Relaxed structures: Fm-3m Pd(111) on Pnma CuSbS2(001)

7 cells of Pd(111) on 2 of CuSbS2(001), with [2-31] along [1-10]; the film is strained by +3.4% and −4.3% in the plane and +0.7% along its normal. The learned potential PET-MAD placed the film on the substrate, for up to three pairs of terminations. DFT then relaxed up to 6 Å on each side of the interface, with the rest of the substrate held and the rest of the film rigid, and the same atoms of each slab alone.

The interface (Cu16Pd42S32Sb16), relaxed in r2SCAN+rVV10:
106
Lattice="3.7688 6.0424 0 -3.7688 6.0424 0 0 0 53.76" pbc="T T F"
Sb 0.948 4.495 6.839
Sb 0.948 10.537 6.839
S -2.822 6.824 7.218
S 0.947 6.824 7.218
Cu -0.935 7.538 8.286
Cu 2.834 7.538 8.286
S -0.938 3.757 8.416
S -0.938 9.799 8.416
S -0.946 6.808 10.452
S 2.822 6.808 10.452
Cu -0.943 4.528 10.551
Cu -0.943 10.571 10.551
S 0.942 3.773 11.61
S 0.942 9.816 11.61
Sb -2.827 7.412 12.094
Sb 0.942 7.412 12.094
Sb -0.942 4.672 13.927
Sb 2.827 4.672 13.927
S -0.942 2.269 14.411
S -0.942 8.311 14.411
Cu 0.942 1.515 15.495
Cu 0.942 7.557 15.495
S -2.827 5.284 15.581
S 0.942 5.284 15.581
S 0.942 2.263 17.648
S 0.942 8.305 17.648
Cu -2.827 4.536 17.734
Cu 0.942 4.536 17.734
S -0.942 5.29 18.817
S 2.827 5.29 18.817
Sb -0.942 1.651 19.302
Sb -0.942 7.694 19.302
Sb 0.942 4.391 21.134
Sb 0.942 10.434 21.134
S -2.827 6.795 21.619
S 0.942 6.795 21.619
Cu -0.942 7.549 22.702
Cu 2.827 7.549 22.702
S -0.942 3.78 22.788
S -0.942 9.822 22.788
Cu -0.942 4.527 24.941
S -0.942 6.801 24.855
S 2.827 6.801 24.855
Cu -0.942 10.57 24.941
S 0.942 3.773 26.025
S 0.942 9.816 26.025
Sb -2.827 7.412 26.509
Sb 0.942 7.412 26.509
Sb -0.942 4.672 28.342
Sb 2.827 4.672 28.342
S -0.942 2.269 28.826
S -0.942 8.311 28.826
Cu 0.94 1.516 29.909
Cu 0.937 7.553 29.881
S -2.845 5.283 30.017
S 0.924 5.279 30.002
S 1.167 8.388 31.93
S 1.098 2.252 32.01
Cu 0.879 4.474 32.155
Cu 0.899 10.599 32.251
S -0.953 5.263 33.23
S 2.726 5.173 33.251
Sb -0.571 7.672 33.623
Sb -0.737 1.581 33.68
Pd 1.905 4.928 35.492
Pd -0.869 5.709 35.597
Pd 1.259 7.481 35.627
Pd -0.31 3.181 35.66
Pd 0.752 10.075 35.652
Pd 0.292 0.579 35.817
Pd -1.445 8.405 35.829
Pd 0.384 4.66 37.857
Pd 0.861 2.08 38.041
Pd -1.823 2.938 37.95
Pd -2.319 5.519 37.983
Pd 2.469 6.397 37.972
Pd -0.206 7.239 37.965
Pd -0.722 9.875 37.98
Pd -0.662 1.845 40.232
Pd 1.515 3.588 40.218
Pd -1.155 4.437 40.205
Pd 0.966 6.158 40.203
Pd -1.715 7.032 40.24
Pd 0.437 8.755 40.22
Pd -0.091 11.35 40.233
Pd -0.021 3.353 42.474
Pd 2.133 5.079 42.474
Pd -0.559 5.942 42.474
Pd -3.251 6.806 42.474
Pd 1.594 7.669 42.474
Pd -1.098 8.532 42.474
Pd 1.056 10.258 42.474
Pd 1.133 2.261 44.703
Pd -1.559 3.124 44.703
Pd 0.594 4.85 44.703
Pd -2.098 5.713 44.703
Pd 2.748 6.577 44.703
Pd 0.056 7.44 44.703
Pd -0.482 10.03 44.703
Pd -0.391 2.034 46.966
Pd 1.763 3.76 46.966
Pd -0.929 4.623 46.966
Pd 1.225 6.349 46.966
Pd -1.467 7.213 46.966
Pd 0.686 8.939 46.966
Pd 0.148 11.529 46.966

The strained slab of Fm-3m Pd(111) alone (Pd42), relaxed in r2SCAN+rVV10:
42
Lattice="3.7688 6.0424 0 -3.7688 6.0424 0 0 0 25.6" pbc="T T F"
Pd 0.231 0.498 7.171
Pd -0.309 3.088 7.172
Pd 1.847 4.814 7.171
Pd -0.846 5.677 7.17
Pd 1.307 7.404 7.171
Pd -1.386 8.267 7.172
Pd 0.768 9.993 7.171
Pd 0.877 2.029 9.433
Pd 0.339 4.618 9.431
Pd -2.353 5.482 9.432
Pd 2.492 6.345 9.432
Pd -0.2 7.208 9.432
Pd 1.953 8.935 9.432
Pd -0.738 9.798 9.432
Pd -0.655 1.823 11.675
Pd 1.499 3.55 11.675
Pd -1.193 4.413 11.674
Pd 0.96 6.139 11.674
Pd -1.732 7.003 11.675
Pd 0.421 8.729 11.675
Pd -0.116 11.319 11.675
Pd -0.044 3.333 13.921
Pd 2.109 5.06 13.921
Pd -0.583 5.923 13.921
Pd -3.275 6.786 13.921
Pd 1.571 7.649 13.921
Pd -1.121 8.512 13.921
Pd 1.033 10.239 13.921
Pd 1.109 2.241 16.15
Pd -1.583 3.104 16.15
Pd 0.571 4.831 16.15
Pd -2.121 5.694 16.15
Pd 2.724 6.557 16.15
Pd 0.032 7.42 16.15
Pd -0.506 10.01 16.15
Pd -0.414 2.014 18.413
Pd 1.74 3.74 18.413
Pd -0.952 4.604 18.413
Pd 1.201 6.33 18.413
Pd -1.491 7.193 18.413
Pd 0.663 8.919 18.413
Pd 0.125 11.509 18.413

The interface (Cu16Pd42S32Sb16), relaxed in r2SCAN+rVV10:
106
Lattice="3.7688 6.0424 0 -3.7688 6.0424 0 0 0 53.76" pbc="T T F"
S 0.941 2.344 6.865
S 0.941 8.387 6.865
Cu 0.945 4.447 7.53
Cu 0.945 10.49 7.53
S -0.94 5.472 7.956
S 2.829 5.472 7.956
Sb -0.942 1.808 8.507
Sb -0.942 7.851 8.507
Sb 0.94 4.441 10.489
Sb 0.94 10.484 10.489
S -2.827 6.83 10.95
S 0.942 6.83 10.95
Cu -0.942 7.549 12.015
Cu 2.827 7.549 12.015
S -0.942 3.78 12.101
S -0.942 9.822 12.101
S -0.942 6.801 14.168
S 2.827 6.801 14.168
Cu -0.942 4.527 14.254
Cu -0.942 10.57 14.254
S 0.942 3.773 15.338
S 0.942 9.816 15.338
Sb -2.827 7.412 15.822
Sb 0.942 7.412 15.822
Sb -0.942 4.672 17.655
Sb 2.827 4.672 17.655
S -0.942 2.269 18.139
S -0.942 8.311 18.139
Cu 0.942 1.515 19.223
Cu 0.942 7.557 19.223
S -2.827 5.284 19.309
S 0.942 5.284 19.309
S 0.942 2.263 21.376
S 0.942 8.305 21.376
Cu -2.827 4.536 21.462
Cu 0.942 4.536 21.462
S -0.942 5.29 22.545
S 2.827 5.29 22.545
Sb -0.942 1.651 23.03
Sb -0.942 7.694 23.03
Sb 0.942 4.391 24.863
Sb 0.942 10.434 24.863
S -2.827 6.795 25.347
S 0.942 6.795 25.347
Cu -0.942 7.549 26.43
Cu 2.827 7.549 26.43
S -0.942 3.78 26.517
S -0.942 9.822 26.517
S -0.942 6.801 28.583
S 2.827 6.801 28.583
Cu -0.942 4.527 28.669
Cu -0.942 10.57 28.669
S 0.935 3.764 29.693
S 0.946 9.838 29.736
Sb -2.824 7.411 30.229
Sb 0.944 7.441 30.225
Sb -0.769 4.688 32.051
Sb 2.872 4.803 32.06
S -0.989 8.411 32.452
S -0.895 2.327 32.643
Cu 0.83 7.86 33.602
S -2.752 5.21 33.728
Cu -2.739 7.633 33.652
S 1.015 5.5 33.893
Pd -1.056 7.887 35.645
Pd 1.073 9.633 35.587
Pd -0.04 2.731 35.708
Pd 2.121 4.389 35.664
Pd -0.559 5.311 35.715
Pd -3.259 6.191 35.771
Pd 1.647 7.029 35.817
Pd -0.468 9.442 37.908
Pd -1.567 2.543 37.967
Pd 0.618 4.256 37.994
Pd -2.068 5.113 37.986
Pd 2.771 5.982 38.032
Pd 0.054 6.847 38.009
Pd -2.614 7.714 37.968
Pd -0.378 1.467 40.235
Pd 1.785 3.189 40.225
Pd -0.918 4.048 40.234
Pd 1.225 5.781 40.246
Pd -1.474 6.638 40.236
Pd 0.69 8.372 40.223
Pd 0.154 10.949 40.23
Pd 0.235 2.975 42.484
Pd 2.388 4.702 42.484
Pd -0.304 5.565 42.484
Pd -2.996 6.428 42.484
Pd 1.85 7.292 42.484
Pd -0.842 8.155 42.484
Pd 1.311 9.881 42.484
Pd -1.304 2.747 44.713
Pd 0.85 4.473 44.713
Pd -1.842 5.336 44.713
Pd 3.003 6.199 44.713
Pd 0.311 7.062 44.713
Pd -2.381 7.926 44.713
Pd -0.227 9.652 44.713
Pd -0.135 1.656 46.976
Pd 2.018 3.382 46.976
Pd -0.673 4.246 46.976
Pd 1.48 5.972 46.976
Pd -1.212 6.835 46.976
Pd 0.942 8.562 46.976
Pd 0.403 11.151 46.976
